Relaxed structures: Fm-3m Ir2P(100) on I4/mcm Pt3Ge(101)

5 cells of Ir2P(100) on 3 of Pt3Ge(101), with [001] along [11-1]; the film is strained by +4.2% and +0.8% in the plane and −0.6% along its normal. The learned potential PET-MAD placed the film on the substrate, for up to three pairs of terminations. DFT then relaxed up to 6 Å on each side of the interface, with the rest of the substrate held and the rest of the film rigid, and the same atoms of each slab alone.

The interface (18 Ge, 50 Ir, 25 P and 54 Pt atoms), relaxed in r2SCAN+rVV10:
147
Lattice="-2.7594 4.8511 0 -13.7971 -4.8511 0 0 0 40.32" pbc="T T F"
Ge -13.677 -1.335 7.194
Ge -8.158 -1.335 7.194
Ge -5.399 3.516 7.194
Pt -12.087 -4.084 7.324
Pt -9.328 0.768 7.324
Pt -3.809 0.767 7.324
Pt -11.226 -1.257 7.501
Pt -5.707 -1.257 7.501
Pt -2.947 3.594 7.501
Pt -12.19 1.437 7.57
Pt -6.671 1.437 7.57
Pt -1.152 1.437 7.57
Pt -12.875 -2.411 9.419
Pt -7.356 -2.411 9.419
Pt -4.597 2.44 9.419
Ge -11.217 0.242 9.536
Ge -5.698 0.242 9.536
Ge -0.18 0.242 9.536
Pt -13.74 0.325 9.79
Pt -8.221 0.325 9.79
Pt -2.703 0.325 9.79
Pt -9.997 -1.886 9.97
Pt -7.238 2.965 9.97
Pt -1.719 2.965 9.97
Pt -12.075 -0.837 11.683
Pt -6.557 -0.837 11.683
Pt -3.797 4.014 11.683
Pt -13.797 -3.068 11.949
Ge -11.038 -3.068 11.949
Pt -11.038 1.783 11.949
Ge -8.278 1.783 11.949
Pt -5.519 1.783 11.949
Ge -2.759 1.783 11.949
Pt -14.855 -0.46 12.213
Pt -9.337 -0.46 12.213
Pt -3.818 -0.46 12.213
Pt -12.739 0.744 13.954
Pt -7.22 0.744 13.954
Pt -1.701 0.744 13.954
Ge -8.313 -1.509 14.229
Pt -5.491 -1.491 14.206
Ge -5.555 3.37 14.241
Pt -2.718 3.368 14.231
Ge -13.855 -1.491 14.256
Pt -11.06 -1.494 14.273
Pt -12.752 -3.705 14.517
Pt -9.992 1.115 14.488
Pt -4.474 1.156 14.463
Pt -9.4 -2.604 16.232
Pt -6.559 2.209 16.24
Pt -14.861 -2.642 16.253
Pt -8.261 -0.001 16.339
Ge -11.198 -0.021 16.411
Pt -2.842 -0.002 16.416
Pt -13.841 -0.006 16.477
Ge -5.408 -0.032 16.504
Ge -16.424 0.044 16.596
Pt -6.501 -2.236 16.698
Pt -3.76 2.705 16.749
Pt -12.072 -2.317 17.027
Pt -9.955 -0.828 18.355
Pt -4.509 -1.368 18.619
Pt -15.444 -1.123 18.611
Pt -5.385 1.356 18.634
Pt -11.046 1.792 18.672
Pt -13.926 -3.459 18.764
Pt -7.249 -0.574 18.784
Pt -1.943 -0.672 18.907
Ge -2.965 1.638 18.926
Pt -12.797 -0.336 18.975
Ge -8.655 1.46 18.998
Ge -11.385 -2.717 19.471
Ir -14.761 0.171 20.904
Ir -9.479 -3.312 21.027
Ir -6.938 -1.99 21.009
Ir -10.764 -0.743 20.951
Ir -4.781 -0.023 20.981
Ir -1.907 0.971 21.042
Ir -5.939 2.572 20.973
Ir -3.198 3.483 20.951
Ir -13.315 -2.136 21.056
Ir -7.926 0.545 21.126
P -8.929 -1.3 22.282
P -3.916 1.717 22.312
P -13.765 -4.092 22.364
P -12.723 -0.287 22.373
P -7.79 2.74 22.364
Ir -9.423 -3.131 23.733
Ir -13.279 -2.213 23.747
Ir -7.008 -1.6 23.702
Ir -10.79 -0.705 23.706
Ir -4.509 -0.206 23.704
Ir -14.618 0.234 23.7
Ir -8.344 0.863 23.733
Ir -2.028 1.24 23.709
Ir -5.811 2.258 23.692
Ir -3.341 3.694 23.68
P -11.349 -2.64 25.087
P -15.232 -1.678 25.076
P -2.538 -0.685 25.072
P -6.412 0.306 25.075
P -10.266 1.253 25.081
Ir -9.432 -3.116 26.445
Ir -13.296 -2.146 26.445
Ir -6.949 -1.661 26.442
Ir -10.812 -0.69 26.442
Ir -4.466 -0.206 26.445
Ir -14.675 0.28 26.442
Ir -8.329 0.765 26.445
Ir -1.982 1.25 26.442
Ir -5.845 2.22 26.442
Ir -3.362 3.675 26.445
P -13.848 -4.086 27.819
P -8.881 -1.175 27.819
P -12.744 -0.205 27.819
P -3.914 1.735 27.819
P -7.777 2.706 27.819
Ir -9.431 -3.118 29.18
Ir -13.294 -2.148 29.18
Ir -6.947 -1.663 29.181
Ir -10.81 -0.692 29.181
Ir -4.464 -0.207 29.18
Ir -14.673 0.278 29.181
Ir -8.327 0.763 29.18
Ir -1.98 1.248 29.181
Ir -5.843 2.218 29.181
Ir -3.36 3.674 29.18
P -11.362 -2.632 30.534
P -15.225 -1.662 30.534
P -2.532 -0.692 30.534
P -6.395 0.278 30.534
P -10.258 1.248 30.534
Ir -9.429 -3.12 31.93
Ir -13.292 -2.15 31.93
Ir -6.946 -1.665 31.922
Ir -10.809 -0.695 31.922
Ir -4.462 -0.21 31.93
Ir -14.673 0.276 31.922
Ir -8.325 0.761 31.93
Ir -1.979 1.246 31.922
Ir -5.843 2.216 31.922
Ir -3.358 3.671 31.93
P -13.846 -4.09 33.114
P -8.879 -1.18 33.114
P -12.742 -0.21 33.114
P -3.912 1.731 33.114
P -7.775 2.701 33.114

The strained slab of Fm-3m Ir2P(100) alone (50 Ir and 25 P atoms), relaxed in r2SCAN+rVV10:
75
Lattice="-2.7594 4.8511 0 -13.7971 -4.8511 0 0 0 25.6" pbc="T T F"
Ir -9.427 -3.159 6.778
Ir -13.29 -2.188 6.778
Ir -6.947 -1.703 6.771
Ir -10.81 -0.733 6.771
Ir -4.46 -0.248 6.778
Ir -14.673 0.237 6.771
Ir -8.323 0.722 6.778
Ir -1.98 1.207 6.771
Ir -5.843 2.178 6.771
Ir -3.357 3.633 6.778
P -13.847 -4.128 8.017
P -8.88 -1.218 8.017
P -12.743 -0.247 8.017
P -3.913 1.693 8.017
P -7.776 2.663 8.017
Ir -9.436 -3.158 9.431
Ir -13.299 -2.187 9.431
Ir -6.952 -1.702 9.433
Ir -10.815 -0.732 9.433
Ir -4.469 -0.247 9.431
Ir -14.678 0.238 9.433
Ir -8.332 0.723 9.431
Ir -1.985 1.208 9.433
Ir -5.848 2.178 9.433
Ir -3.366 3.634 9.431
P -11.369 -2.672 10.789
P -15.232 -1.702 10.789
P -2.538 -0.732 10.789
P -6.402 0.239 10.789
P -10.265 1.209 10.789
Ir -9.438 -3.157 12.153
Ir -13.301 -2.187 12.153
Ir -6.954 -1.702 12.15
Ir -10.818 -0.731 12.15
Ir -4.471 -0.246 12.153
Ir -14.681 0.239 12.15
Ir -8.334 0.724 12.153
Ir -1.987 1.209 12.15
Ir -5.851 2.179 12.15
Ir -3.367 3.634 12.153
P -13.853 -4.127 13.527
P -8.886 -1.216 13.527
P -12.749 -0.246 13.527
P -3.919 1.695 13.527
P -7.783 2.665 13.527
Ir -9.436 -3.159 14.889
Ir -13.299 -2.189 14.889
Ir -6.952 -1.703 14.89
Ir -10.816 -0.733 14.89
Ir -4.469 -0.248 14.889
Ir -14.679 0.237 14.89
Ir -8.332 0.722 14.889
Ir -1.985 1.207 14.89
Ir -5.849 2.178 14.89
Ir -3.365 3.633 14.889
P -11.367 -2.673 16.242
P -15.23 -1.703 16.242
P -2.537 -0.733 16.242
P -6.4 0.237 16.242
P -10.263 1.208 16.242
Ir -9.434 -3.161 17.639
Ir -13.297 -2.191 17.639
Ir -6.952 -1.706 17.63
Ir -10.815 -0.735 17.63
Ir -4.467 -0.25 17.639
Ir -14.678 0.235 17.63
Ir -8.331 0.72 17.639
Ir -1.985 1.205 17.63
Ir -5.848 2.175 17.63
Ir -3.364 3.631 17.639
P -13.851 -4.131 18.823
P -8.884 -1.22 18.823
P -12.747 -0.25 18.823
P -3.917 1.69 18.823
P -7.78 2.66 18.823
